Relaxed structures from a DFT study of S on Cu's site at the 1/2⟨110⟩ 60° dislocation in Cu (Fm-3m)

They can include metastable forms and reference structures, such as a clean host or a free molecule. Learned potentials proposed many of the starting structures, and made any amorphous part.

The defect in the dipole's cell (Cu629S), relaxed in PBEsol with the first 426 atoms held:
630
Lattice="38.3183 0 -0.6299 1.134 24.7042 0.6525 0 0 7.559" pbc="T T T"
Cu 18.339 0.992 -0.262
Cu 37.302 9.267 -0.253
Cu 22.832 0.849 -0.23
Cu 27.319 0.823 -0.156
Cu 19.851 2.97 -0.183
Cu 34.447 11.239 -0.177
Cu 31.819 0.883 -0.057
Cu 24.316 2.868 -0.147
Cu 28.772 2.868 -0.083
Cu 25.798 4.902 -0.086
Cu 21.376 4.965 -0.121
Cu 16.905 5.121 -0.135
Cu 22.924 6.986 -0.073
Cu 27.272 6.958 -0.053
Cu 31.613 7.018 -0.056
Cu 18.603 7.118 -0.092
Cu 35.933 7.139 -0.117
Cu 33.022 9.123 -0.106
Cu 30.176 11.139 -0.064
Cu 31.607 13.244 -0.091
Cu 33.232 2.956 -0.027
Cu 37.722 3.107 0.033
Cu 30.205 4.933 -0.049
Cu 34.618 5.036 -0.019
Cu 24.434 9.028 -0.037
Cu 28.729 9.04 -0.048
Cu 20.152 9.137 -0.045
Cu 25.911 11.092 -0.016
Cu 21.645 11.161 -0.004
Cu 23.115 13.19 0.03
Cu 27.36 13.18 -0.005
Cu 28.777 15.287 0.007
Cu 30.151 17.4 0.036
Cu 24.568 15.238 0.063
Cu 20.353 15.375 0.083
Cu 25.974 17.339 0.115
Cu 21.868 17.389 0.132
Cu 24.024 19.441 0.17
Cu 28.649 19.459 0.201
Cu 1.882 7.311 0.271
Cu 25.514 21.459 0.269
Cu 22.476 23.546 0.329
Cu 30.078 21.494 0.379
Cu 26.986 23.493 0.387
Cu 31.522 23.528 0.525
Cu 0.779 5.183 0.729
Cu 3.948 3.23 0.837
Cu 20.588 0.906 1.011
Cu 16.083 1.089 0.986
Cu 11.574 1.232 0.953
Cu 8.514 3.272 1.002
Cu 5.376 5.264 1.049
Cu 25.073 0.823 1.06
Cu 22.087 2.905 1.091
Cu 26.544 2.857 1.143
Cu 17.604 3.058 1.067
Cu 13.071 3.241 1.051
Cu 19.151 5.034 1.129
Cu 14.624 5.216 1.125
Cu 9.965 5.306 1.124
Cu 38.073 7.225 1.056
Cu 35.164 9.186 1.094
Cu 33.741 13.292 1.095
Cu 29.57 0.842 1.157
Cu 34.068 0.947 1.237
Cu 31.001 2.902 1.207
Cu 23.59 4.921 1.154
Cu 28.002 4.907 1.194
Cu 32.408 4.977 1.225
Cu 20.756 7.04 1.176
Cu 25.098 6.959 1.198
Cu 29.444 6.98 1.209
Cu 33.777 7.071 1.185
Cu 16.478 7.215 1.163
Cu 8.213 7.37 1.197
Cu 12.332 7.409 1.169
Cu 26.582 9.021 1.222
Cu 22.288 9.067 1.22
Cu 30.876 9.075 1.191
Cu 18.027 9.23 1.212
Cu 13.807 9.441 1.219
Cu 28.043 11.108 1.226
Cu 32.311 11.181 1.15
Cu 29.481 13.21 1.22
Cu 30.89 15.311 1.211
Cu 32.265 17.403 1.168
Cu 35.471 3.026 1.258
Cu 36.843 5.107 1.274
Cu 23.778 11.107 1.253
Cu 19.519 11.247 1.256
Cu 15.279 11.455 1.26
Cu 25.239 13.164 1.277
Cu 20.992 13.262 1.296
Cu 16.753 13.47 1.3
Cu 22.46 15.28 1.336
Cu 26.672 15.254 1.301
Cu 18.243 15.485 1.344
Cu 4.005 7.338 1.35
Cu 23.921 17.324 1.386
Cu 28.05 17.378 1.352
Cu 19.789 17.499 1.393
Cu 15.524 17.684 1.382
Cu 26.353 19.438 1.435
Cu 21.692 19.502 1.432
Cu 17.148 19.687 1.429
Cu 30.935 19.482 1.532
Cu 23.237 21.484 1.509
Cu 18.7 21.659 1.49
Cu 14.21 21.822 1.469
Cu 15.713 23.815 1.548
Cu 27.796 21.473 1.567
Cu 24.729 23.501 1.611
Cu 20.22 23.628 1.573
Cu 32.362 21.517 1.75
Cu 29.252 23.505 1.707
Cu 33.785 23.576 1.852
Cu 1.669 3.186 1.986
Cu 13.827 1.177 2.232
Cu 6.231 3.251 2.2
Cu 3.078 5.236 2.17
Cu 22.832 0.849 2.29
Cu 18.339 0.992 2.257
Cu 19.851 2.97 2.336
Cu 15.343 3.156 2.32
Cu 10.794 3.279 2.294
Cu 37.302 9.267 2.267
Cu 34.447 11.239 2.343
Cu 27.319 0.823 2.363
Cu 24.316 2.868 2.373
Cu 28.772 2.868 2.437
Cu 25.798 4.902 2.434
Cu 21.376 4.965 2.399
Cu 16.905 5.121 2.384
Cu 7.662 5.286 2.365
Cu 12.299 5.29 2.387
Cu 22.924 6.986 2.447
Cu 18.603 7.118 2.427
Cu 35.933 7.139 2.403
Cu 14.389 7.326 2.424
Cu 10.282 7.41 2.438
Cu 33.022 9.123 2.414
Cu 31.607 13.244 2.429
Cu 33.018 15.344 2.383
Cu 31.819 0.883 2.463
Cu 33.232 2.956 2.492
Cu 30.205 4.933 2.47
Cu 34.618 5.036 2.501
Cu 27.272 6.958 2.466
Cu 31.613 7.018 2.463
Cu 6.117 7.343 2.503
Cu 24.434 9.028 2.483
Cu 28.729 9.04 2.472
Cu 20.152 9.137 2.475
Cu 15.915 9.339 2.473
Cu 11.7 9.499 2.49
Cu 25.911 11.092 2.504
Cu 30.176 11.139 2.456
Cu 21.645 11.161 2.515
Cu 17.398 11.351 2.517
Cu 13.156 11.537 2.525
Cu 23.115 13.19 2.549
Cu 27.36 13.18 2.514
Cu 28.777 15.287 2.526
Cu 37.722 3.107 2.552
Cu 18.872 13.364 2.558
Cu 14.627 13.561 2.56
Cu 24.568 15.238 2.583
Cu 20.353 15.375 2.603
Cu 16.121 15.583 2.602
Cu 25.974 17.339 2.635
Cu 30.151 17.4 2.555
Cu 21.868 17.389 2.652
Cu 17.672 17.601 2.65
Cu 24.025 19.441 2.689
Cu 28.649 19.459 2.72
Cu 19.401 19.596 2.692
Cu 14.919 19.76 2.68
Cu 16.449 21.751 2.742
Cu 1.882 7.311 2.79
Cu 25.514 21.459 2.788
Cu 20.964 21.561 2.758
Cu 22.476 23.546 2.849
Cu 17.964 23.725 2.821
Cu 13.468 23.881 2.791
Cu 30.078 21.494 2.898
Cu 26.986 23.493 2.907
Cu 31.522 23.528 3.045
Cu 0.779 5.183 3.249
Cu 3.948 3.23 3.357
Cu 20.588 0.906 3.531
Cu 16.083 1.089 3.505
Cu 11.574 1.232 3.472
Cu 8.514 3.272 3.521
Cu 25.073 0.823 3.579
Cu 22.087 2.905 3.61
Cu 17.604 3.058 3.587
Cu 13.071 3.241 3.571
Cu 19.151 5.034 3.649
Cu 14.624 5.216 3.644
Cu 5.376 5.264 3.569
Cu 9.965 5.306 3.644
Cu 38.073 7.225 3.576
Cu 35.164 9.186 3.614
Cu 33.741 13.292 3.615
Cu 29.57 0.842 3.676
Cu 26.544 2.857 3.662
Cu 31.001 2.902 3.727
Cu 23.59 4.921 3.674
Cu 28.002 4.907 3.713
Cu 32.408 4.977 3.744
Cu 20.756 7.04 3.696
Cu 25.098 6.959 3.718
Cu 29.444 6.98 3.729
Cu 33.777 7.071 3.705
Cu 16.478 7.215 3.683
Cu 8.213 7.37 3.717
Cu 12.332 7.409 3.689
Cu 26.582 9.021 3.741
Cu 22.288 9.067 3.739
Cu 30.876 9.075 3.711
Cu 18.027 9.23 3.732
Cu 13.807 9.441 3.739
Cu 28.043 11.108 3.746
Cu 32.311 11.181 3.669
Cu 29.481 13.21 3.74
Cu 30.89 15.311 3.731
Cu 32.265 17.403 3.688
Cu 34.068 0.947 3.757
Cu 35.471 3.026 3.777
Cu 36.843 5.107 3.793
Cu 23.778 11.107 3.772
Cu 19.519 11.247 3.776
Cu 15.279 11.455 3.779
Cu 25.239 13.164 3.796
Cu 20.992 13.262 3.816
Cu 16.753 13.47 3.819
Cu 26.672 15.254 3.821
Cu 4.005 7.338 3.87
Cu 22.46 15.28 3.855
Cu 18.243 15.485 3.864
Cu 23.921 17.324 3.905
Cu 28.05 17.378 3.872
Cu 19.789 17.499 3.913
Cu 15.524 17.684 3.902
Cu 17.148 19.687 3.948
Cu 26.353 19.438 3.955
Cu 21.692 19.502 3.951
Cu 23.237 21.484 4.028
Cu 18.7 21.659 4.01
Cu 14.21 21.822 3.989
Cu 30.935 19.482 4.052
Cu 27.796 21.473 4.087
Cu 24.729 23.501 4.13
Cu 20.22 23.628 4.093
Cu 15.713 23.815 4.068
Cu 29.252 23.505 4.226
Cu 32.362 21.517 4.27
Cu 33.785 23.576 4.372
Cu 1.669 3.186 4.505
Cu 6.231 3.251 4.719
Cu 3.078 5.236 4.69
Cu 22.832 0.849 4.81
Cu 18.339 0.992 4.777
Cu 13.827 1.177 4.751
Cu 15.343 3.156 4.84
Cu 10.794 3.279 4.814
Cu 37.302 9.267 4.786
Cu 27.319 0.823 4.883
Cu 24.316 2.868 4.892
Cu 19.851 2.97 4.856
Cu 21.376 4.965 4.919
Cu 16.905 5.121 4.904
Cu 7.662 5.286 4.885
Cu 12.299 5.29 4.907
Cu 18.603 7.118 4.947
Cu 35.933 7.139 4.922
Cu 14.389 7.326 4.943
Cu 33.022 9.123 4.934
Cu 34.447 11.239 4.862
Cu 31.607 13.244 4.948
Cu 33.018 15.344 4.902
Cu 31.819 0.883 4.982
Cu 28.772 2.868 4.956
Cu 33.232 2.956 5.012
Cu 25.798 4.902 4.953
Cu 30.205 4.933 4.99
Cu 34.618 5.036 5.02
Cu 22.924 6.986 4.966
Cu 27.272 6.958 4.986
Cu 31.613 7.018 4.983
Cu 6.117 7.343 5.022
Cu 10.282 7.41 4.958
Cu 24.434 9.028 5.003
Cu 28.729 9.04 4.992
Cu 20.152 9.137 4.994
Cu 15.915 9.339 4.992
Cu 11.7 9.499 5.01
Cu 25.911 11.092 5.023
Cu 30.176 11.139 4.975
Cu 21.645 11.161 5.035
Cu 17.398 11.351 5.037
Cu 13.156 11.537 5.045
Cu 27.36 13.18 5.034
Cu 28.777 15.287 5.046
Cu 37.722 3.107 5.072
Cu 23.115 13.19 5.069
Cu 18.872 13.364 5.078
Cu 14.627 13.561 5.08
Cu 24.568 15.238 5.102
Cu 20.353 15.375 5.122
Cu 16.121 15.583 5.122
Cu 30.151 17.4 5.075
Cu 25.974 17.339 5.155
Cu 21.868 17.389 5.172
Cu 17.672 17.601 5.17
Cu 24.024 19.441 5.209
Cu 28.649 19.459 5.24
Cu 19.401 19.596 5.211
Cu 14.919 19.76 5.199
Cu 1.882 7.311 5.31
Cu 25.514 21.459 5.308
Cu 20.964 21.561 5.278
Cu 16.449 21.751 5.262
Cu 17.964 23.725 5.341
Cu 13.468 23.881 5.311
Cu 30.078 21.494 5.418
Cu 22.476 23.546 5.368
Cu 26.986 23.493 5.427
Cu 31.522 23.528 5.564
Cu 0.779 5.183 5.768
Cu 3.948 3.23 5.877
Cu 16.083 1.089 6.025
Cu 11.574 1.232 5.992
Cu 8.514 3.272 6.041
Cu 25.073 0.823 6.099
Cu 20.588 0.906 6.05
Cu 22.087 2.905 6.13
Cu 17.604 3.058 6.107
Cu 13.071 3.241 6.09
Cu 5.376 5.264 6.088
Cu 38.073 7.225 6.096
Cu 35.164 9.186 6.133
Cu 33.741 13.292 6.134
Cu 29.57 0.842 6.196
Cu 26.544 2.857 6.182
Cu 31.001 2.902 6.247
Cu 23.59 4.921 6.194
Cu 28.002 4.907 6.233
Cu 19.151 5.034 6.168
Cu 14.624 5.216 6.164
Cu 9.965 5.306 6.164
Cu 20.756 7.04 6.215
Cu 25.098 6.959 6.237
Cu 29.444 6.98 6.249
Cu 33.777 7.071 6.224
Cu 16.478 7.215 6.202
Cu 8.213 7.37 6.236
Cu 12.332 7.409 6.209
Cu 30.876 9.075 6.231
Cu 32.311 11.181 6.189
Cu 32.265 17.403 6.207
Cu 34.068 0.947 6.277
Cu 35.471 3.026 6.297
Cu 32.408 4.977 6.264
Cu 36.843 5.107 6.313
Cu 26.582 9.021 6.261
Cu 22.288 9.067 6.259
Cu 18.027 9.23 6.251
Cu 13.807 9.441 6.258
Cu 23.778 11.107 6.292
Cu 28.043 11.108 6.265
Cu 19.519 11.247 6.296
Cu 15.279 11.455 6.299
Cu 25.239 13.164 6.316
Cu 29.481 13.21 6.259
Cu 20.992 13.262 6.335
Cu 16.753 13.47 6.339
Cu 26.672 15.254 6.34
Cu 30.89 15.311 6.251
Cu 4.005 7.338 6.389
Cu 22.46 15.28 6.375
Cu 18.243 15.485 6.384
Cu 23.921 17.324 6.425
Cu 28.05 17.378 6.392
Cu 19.789 17.499 6.433
Cu 15.524 17.684 6.422
Cu 26.353 19.438 6.475
Cu 21.692 19.502 6.471
Cu 17.148 19.687 6.468
Cu 23.237 21.484 6.548
Cu 18.7 21.659 6.53
Cu 14.21 21.822 6.509
Cu 30.935 19.482 6.572
Cu 27.796 21.473 6.606
Cu 24.729 23.501 6.65
Cu 20.22 23.628 6.614
Cu 15.713 23.815 6.588
Cu 29.252 23.505 6.746
Cu 32.362 21.517 6.789
Cu 33.785 23.576 6.892
Cu 1.669 3.186 7.025
Cu 6.231 3.251 7.239
Cu 3.078 5.236 7.209
Cu 13.827 1.177 7.271
Cu 10.794 3.279 7.334
Cu 15.343 3.156 7.359
Cu 7.662 5.286 7.405
Cu 12.299 5.29 7.426
Cu 33.018 15.344 7.422
Cu 6.117 7.343 7.542
Cu 14.389 7.326 7.463
Cu 10.282 7.41 7.478
Cu 15.915 9.339 7.512
Cu 11.7 9.499 7.53
Cu 17.398 11.351 7.556
Cu 13.156 11.537 7.565
Cu 18.872 13.364 7.599
Cu 14.627 13.561 7.599
Cu 16.121 15.583 7.641
Cu 17.672 17.601 7.689
Cu 19.401 19.596 7.732
Cu 14.919 19.76 7.72
Cu 20.964 21.561 7.798
Cu 16.449 21.751 7.781
Cu 13.468 23.881 7.83
Cu 17.964 23.725 7.86
Cu 36.321 1.028 0.006
Cu 33.237 19.514 0.434
Cu 34.636 21.571 0.589
Cu 36.043 23.651 0.635
Cu 2.518 1.181 0.719
Cu 37.762 19.653 0.659
Cu 39.139 21.738 0.672
Cu 36.517 17.536 0.845
Cu 7.053 1.239 0.867
Cu 38.009 13.445 0.907
Cu 36.582 11.314 0.997
Cu 35.153 15.407 1.005
Cu 9.595 9.492 1.25
Cu 5.381 9.431 1.329
Cu 6.792 11.534 1.327
Cu 11.032 11.574 1.277
Cu 8.235 13.629 1.323
Cu 12.497 13.624 1.303
Cu 5.405 15.654 1.35
Cu 9.703 15.718 1.333
Cu 13.988 15.659 1.338
Cu 6.861 17.767 1.337
Cu 3.87 19.805 1.315
Cu 2.231 23.813 1.326
Cu 2.534 11.459 1.442
Cu 3.964 13.565 1.392
Cu 1.109 15.571 1.445
Cu 2.49 17.683 1.357
Cu 11.19 17.778 1.361
Cu 8.292 19.839 1.368
Cu 12.706 19.812 1.406
Cu 5.295 21.854 1.356
Cu 9.756 21.884 1.422
Cu 6.731 23.907 1.413
Cu 1.119 9.351 1.524
Cu 11.228 23.914 1.506
Cu 0.259 1.111 1.93
Cu 35.523 19.574 1.854
Cu 36.895 21.654 1.902
Cu 38.298 23.736 1.925
Cu 38.66 17.619 2.03
Cu 4.784 1.221 2.052
Cu 9.318 1.248 2.181
Cu 38.716 11.395 2.162
Cu 37.287 15.492 2.157
Cu 34.389 17.446 2.243
Cu 35.875 13.362 2.261
Cu 36.32 1.028 2.526
Cu 7.491 9.459 2.54
Cu 4.666 11.499 2.633
Cu 8.912 11.563 2.556
Cu 6.101 13.604 2.611
Cu 10.364 13.647 2.57
Cu 7.567 15.689 2.6
Cu 11.846 15.706 2.594
Cu 13.361 17.744 2.632
S 4.674 17.764 2.61
Cu 9.017 17.782 2.612
Cu 1.652 19.731 2.577
Cu 6.101 19.838 2.608
Cu 10.498 19.838 2.648
Cu 3.06 21.805 2.588
Cu 7.527 21.88 2.647
Cu 4.481 23.875 2.624
Cu 3.256 9.403 2.669
Cu 1.824 13.51 2.716
Cu 3.24 15.6 2.653
Cu 11.982 21.867 2.71
Cu 8.982 23.919 2.725
Cu 33.237 19.514 2.954
Cu 34.636 21.572 3.109
Cu 2.517 1.181 3.239
Cu 37.762 19.653 3.181
Cu 39.139 21.739 3.194
Cu 36.042 23.651 3.154
Cu 7.055 1.24 3.387
Cu 38.008 13.444 3.427
Cu 36.516 17.536 3.364
Cu 36.581 11.314 3.516
Cu 35.153 15.407 3.524
Cu 5.381 9.431 3.848
Cu 9.595 9.492 3.769
Cu 6.792 11.534 3.846
Cu 11.032 11.574 3.796
Cu 8.235 13.63 3.846
Cu 12.497 13.624 3.822
Cu 2.231 23.814 3.845
Cu 3.965 13.563 3.914
Cu 5.406 15.65 3.888
Cu 9.703 15.718 3.855
Cu 13.988 15.659 3.858
Cu 2.483 17.679 3.896
Cu 6.861 17.765 3.876
Cu 11.189 17.778 3.88
Cu 3.871 19.797 3.863
Cu 8.292 19.837 3.888
Cu 12.705 19.812 3.926
Cu 5.296 21.852 3.876
Cu 9.755 21.883 3.942
Cu 6.732 23.908 3.932
Cu 1.12 9.35 4.044
Cu 2.534 11.458 3.962
Cu 1.109 15.567 3.966
Cu 11.227 23.914 4.025
Cu 0.259 1.11 4.449
Cu 35.523 19.575 4.374
Cu 36.895 21.654 4.422
Cu 38.296 23.737 4.446
Cu 4.784 1.22 4.572
Cu 38.658 17.618 4.551
Cu 9.319 1.249 4.7
Cu 38.715 11.393 4.683
Cu 37.287 15.493 4.674
Cu 35.875 13.362 4.781
Cu 34.39 17.446 4.763
Cu 36.319 1.029 5.045
Cu 7.491 9.46 5.06
Cu 8.912 11.563 5.077
Cu 6.101 13.603 5.133
Cu 10.364 13.647 5.09
Cu 7.552 15.702 5.119
Cu 11.846 15.706 5.114
Cu 4.671 17.729 5.146
Cu 9.016 17.783 5.132
Cu 1.669 19.721 5.095
Cu 6.097 19.829 5.141
Cu 3.06 21.804 5.108
Cu 4.48 23.874 5.142
Cu 3.256 9.404 5.189
Cu 4.667 11.499 5.151
Cu 1.825 13.51 5.238
Cu 3.247 15.614 5.178
Cu 13.36 17.744 5.152
Cu 10.498 19.837 5.166
Cu 7.529 21.882 5.169
Cu 11.981 21.866 5.23
Cu 8.985 23.922 5.244
Cu 33.235 19.514 5.473
Cu 34.636 21.572 5.628
Cu 37.77 19.652 5.7
Cu 39.143 21.734 5.712
Cu 36.042 23.651 5.674
Cu 2.517 1.18 5.758
Cu 7.054 1.239 5.906
Cu 38.008 13.444 5.947
Cu 36.52 17.538 5.885
Cu 36.582 11.314 6.037
Cu 35.154 15.407 6.044
Cu 9.596 9.491 6.289
Cu 11.032 11.574 6.316
Cu 12.497 13.624 6.342
Cu 5.381 9.433 6.368
Cu 6.792 11.536 6.366
Cu 3.965 13.557 6.433
Cu 8.233 13.636 6.365
Cu 5.4 15.672 6.399
Cu 9.697 15.718 6.374
Cu 13.989 15.659 6.377
Cu 2.502 17.681 6.404
Cu 6.843 17.769 6.386
Cu 11.187 17.777 6.4
Cu 3.882 19.778 6.37
Cu 8.299 19.84 6.407
Cu 12.703 19.811 6.445
Cu 5.294 21.859 6.395
Cu 2.231 23.811 6.365
Cu 2.533 11.457 6.482
Cu 1.101 15.567 6.485
Cu 9.755 21.884 6.462
Cu 6.732 23.907 6.452
Cu 11.227 23.914 6.545
Cu 1.119 9.35 6.564
Cu 35.522 19.575 6.891
Cu 36.895 21.654 6.941
Cu 0.259 1.11 6.968
Cu 38.296 23.737 6.963
Cu 4.784 1.219 7.091
Cu 38.662 17.62 7.069
Cu 9.319 1.249 7.221
Cu 38.715 11.394 7.202
Cu 37.287 15.493 7.198
Cu 35.875 13.362 7.301
Cu 34.389 17.446 7.282
Cu 7.491 9.459 7.579
Cu 8.912 11.562 7.594
Cu 6.101 13.603 7.649
Cu 10.364 13.647 7.609
Cu 7.551 15.704 7.643
Cu 11.847 15.706 7.632
Cu 4.67 17.735 7.629
Cu 1.668 19.723 7.618
Cu 6.096 19.832 7.639
Cu 3.06 21.806 7.624
Cu 3.256 9.404 7.708
Cu 4.667 11.499 7.674
Cu 3.245 15.615 7.68
Cu 13.36 17.744 7.671
Cu 9.017 17.784 7.651
Cu 10.498 19.837 7.689
Cu 7.528 21.883 7.686
Cu 11.982 21.866 7.749
Cu 4.48 23.874 7.665
Cu 1.824 13.512 7.753
Cu 8.984 23.922 7.764

The defect in the perfect supercell (Cu242S), relaxed in PBEsol with the first 39 atoms held:
243
Lattice="19.6389 0 1.2598 10.9105 18.5157 1.2598 0 0 7.559" pbc="T T T"
Cu 6.546 6.172 1.26
Cu 8.001 8.229 1.26
Cu 7.274 4.115 2.52
Cu 8.728 6.172 2.52
Cu 5.819 8.229 2.52
Cu 10.183 8.229 2.52
Cu 23.276 8.229 2.52
Cu 16.002 10.287 2.52
Cu 20.366 10.287 2.52
Cu 17.457 12.344 2.52
Cu 18.912 14.401 2.52
Cu 6.546 6.172 3.78
Cu 8.001 8.229 3.78
Cu 18.184 10.287 3.78
Cu 19.639 12.344 3.78
Cu 7.274 4.115 5.039
Cu 8.728 6.172 5.039
Cu 5.819 8.229 5.039
Cu 10.183 8.229 5.039
Cu 23.276 8.229 5.039
Cu 16.002 10.287 5.039
Cu 20.366 10.287 5.039
Cu 17.457 12.344 5.039
Cu 18.912 14.401 5.039
Cu 6.546 6.172 6.299
Cu 8.001 8.229 6.299
Cu 18.184 10.287 6.299
Cu 19.639 12.344 6.299
Cu 7.274 4.115 7.559
Cu 8.728 6.172 7.559
Cu 5.819 8.229 7.559
Cu 10.183 8.229 7.559
Cu 23.276 8.229 7.559
Cu 16.002 10.287 7.559
Cu 20.366 10.287 7.559
Cu 17.457 12.344 7.559
Cu 18.912 14.401 7.559
Cu 18.184 10.287 8.819
Cu 19.639 12.344 8.819
Cu 0.024 0.001 0.008
Cu 2.188 0 1.26
Cu 6.547 0 1.26
Cu 10.906 -0.001 1.261
Cu 3.642 2.056 1.258
Cu 7.999 2.058 1.26
Cu 12.355 2.057 1.262
Cu 16.721 2.074 1.269
Cu 5.094 4.113 1.26
Cu 9.454 4.114 1.259
Cu 13.815 4.118 1.26
Cu 10.909 6.172 1.26
Cu 15.275 6.173 1.259
Cu 12.365 8.229 1.26
Cu 9.456 10.284 1.26
Cu 13.82 10.286 1.259
Cu 10.911 12.342 1.26
Cu 12.371 14.397 1.262
Cu 0.004 0.002 2.517
Cu 4.365 0 2.519
Cu 8.728 0 2.52
Cu 13.087 0.001 2.521
Cu 17.455 -0.001 2.541
Cu 1.466 2.06 2.518
Cu 5.82 2.056 2.519
Cu 10.178 2.056 2.52
Cu 14.543 2.058 2.518
Cu 18.921 2.072 2.529
Cu 2.914 4.115 2.519
Cu 11.635 4.113 2.519
Cu 15.999 4.118 2.519
Cu 20.37 4.12 2.52
Cu 4.365 6.171 2.519
Cu 13.091 6.173 2.52
Cu 17.455 6.176 2.519
Cu 21.823 6.174 2.519
Cu 14.548 8.229 2.518
Cu 18.911 8.232 2.52
Cu 7.274 10.284 2.52
Cu 11.638 10.287 2.519
Cu 24.731 10.287 2.519
Cu 8.728 12.338 2.519
Cu 13.094 12.342 2.52
Cu 21.82 12.344 2.52
Cu 26.186 12.341 2.52
Cu 10.186 14.397 2.523
Cu 14.55 14.402 2.521
Cu 23.273 14.401 2.521
Cu 27.64 14.397 2.522
Cu 29.102 16.441 2.534
Cu 11.643 16.458 2.518
Cu 16.006 16.46 2.521
Cu 20.364 16.459 2.519
Cu 24.726 16.457 2.522
Cu 26.162 18.513 2.535
Cu 2.189 -0.001 3.777
Cu 6.547 0 3.779
Cu 10.91 0 3.779
Cu 3.642 2.057 3.78
Cu 7.999 2.056 3.779
Cu 12.362 2.057 3.779
Cu 16.729 2.06 3.777
Cu 5.093 4.114 3.779
Cu 9.455 4.113 3.779
Cu 13.817 4.113 3.779
Cu 18.183 4.126 3.778
Cu 10.91 6.171 3.779
Cu 15.274 6.173 3.779
Cu 19.638 6.175 3.779
Cu 12.364 8.231 3.78
Cu 16.729 8.231 3.78
Cu 21.092 8.229 3.779
Cu 9.456 10.285 3.779
Cu 13.821 10.285 3.779
Cu 22.547 10.285 3.779
Cu 10.911 12.342 3.779
Cu 15.275 12.345 3.78
Cu 24 12.341 3.78
Cu 12.369 14.402 3.78
Cu 16.731 14.403 3.78
Cu 21.092 14.401 3.78
Cu 25.454 14.394 3.783
Cu 26.9 16.442 3.793
Cu 13.823 16.458 3.78
Cu 18.186 16.459 3.78
Cu 22.544 16.459 3.779
Cu 0.024 0.001 5.023
Cu 4.368 0.001 5.038
Cu 8.728 0 5.039
Cu 13.087 0 5.039
Cu 17.46 0 5.018
Cu 1.459 2.058 5.037
Cu 5.822 2.057 5.04
Cu 10.179 2.056 5.038
Cu 14.542 2.058 5.04
Cu 18.924 2.073 5.027
Cu 2.912 4.115 5.038
Cu 11.635 4.114 5.038
Cu 15.999 4.119 5.036
Cu 20.37 4.121 5.036
Cu 4.364 6.171 5.04
Cu 13.091 6.174 5.039
Cu 17.457 6.177 5.04
Cu 21.823 6.175 5.039
Cu 14.547 8.229 5.04
Cu 18.911 8.232 5.039
Cu 7.274 10.284 5.039
Cu 11.637 10.287 5.041
Cu 24.731 10.287 5.04
Cu 8.73 12.339 5.04
Cu 13.094 12.342 5.039
Cu 21.82 12.344 5.04
Cu 26.186 12.34 5.04
Cu 10.187 14.397 5.04
Cu 14.55 14.402 5.04
Cu 23.272 14.4 5.04
Cu 27.641 14.389 5.041
Cu 11.643 16.457 5.041
Cu 16.008 16.459 5.039
Cu 20.366 16.46 5.04
Cu 24.719 16.455 5.041
Cu 29.096 16.455 5.042
Cu 26.182 18.513 5.042
Cu 2.189 0 6.297
Cu 6.548 0 6.298
Cu 10.907 -0.002 6.3
Cu 3.642 2.058 6.299
Cu 8.001 2.057 6.298
Cu 12.356 2.057 6.298
Cu 16.722 2.076 6.285
Cu 5.095 4.114 6.298
Cu 9.454 4.114 6.299
Cu 13.815 4.118 6.297
Cu 18.184 4.118 6.296
Cu 10.909 6.172 6.299
Cu 15.275 6.173 6.3
Cu 19.638 6.174 6.299
Cu 12.365 8.229 6.3
Cu 16.729 8.231 6.299
Cu 21.093 8.229 6.3
Cu 9.457 10.285 6.299
Cu 13.82 10.287 6.299
Cu 22.547 10.285 6.299
Cu 10.911 12.343 6.3
Cu 15.276 12.344 6.299
Cu 24.001 12.342 6.3
Cu 12.37 14.397 6.299
Cu 16.732 14.402 6.3
Cu 21.091 14.403 6.299
Cu 25.454 14.396 6.299
Cu 26.903 16.443 6.29
Cu 13.83 16.458 6.297
Cu 18.186 16.458 6.299
Cu 22.544 16.46 6.301
Cu 26.161 18.514 7.549
Cu 4.368 0.002 7.558
Cu 8.727 0 7.56
Cu 13.086 0 7.561
S 17.453 -0.002 7.56
Cu 1.458 2.057 7.558
Cu 5.822 2.057 7.559
Cu 10.178 2.056 7.559
Cu 14.527 2.066 7.559
Cu 18.927 2.078 7.554
Cu 2.913 4.113 7.558
Cu 11.636 4.114 7.558
Cu 15.999 4.115 7.558
Cu 20.368 4.118 7.558
Cu 4.365 6.171 7.559
Cu 13.092 6.173 7.559
Cu 17.456 6.175 7.558
Cu 21.821 6.171 7.559
Cu 14.548 8.23 7.558
Cu 18.911 8.232 7.559
Cu 7.274 10.284 7.559
Cu 11.637 10.286 7.56
Cu 24.73 10.286 7.559
Cu 8.729 12.341 7.56
Cu 13.093 12.343 7.559
Cu 21.82 12.345 7.559
Cu 26.186 12.341 7.559
Cu 10.186 14.4 7.561
Cu 14.55 14.402 7.56
Cu 23.272 14.403 7.56
Cu 27.641 14.398 7.56
Cu 29.104 16.44 7.55
Cu 11.658 16.45 7.559
Cu 16.007 16.46 7.559
Cu 20.363 16.459 7.559
Cu 24.728 16.459 7.56
Cu 18.184 4.118 8.818
Cu 19.638 6.175 8.819
Cu 16.729 8.23 8.819
Cu 21.094 8.23 8.818
Cu 22.549 10.288 8.819
Cu 15.276 12.344 8.819
Cu 24.004 12.345 8.819
Cu 16.732 14.402 8.819
Cu 21.09 14.401 8.819
Cu 25.456 14.398 8.82
Cu 26.897 16.437 8.822
Cu 13.83 16.459 8.82
Cu 18.184 16.459 8.82
Cu 22.543 16.458 8.819
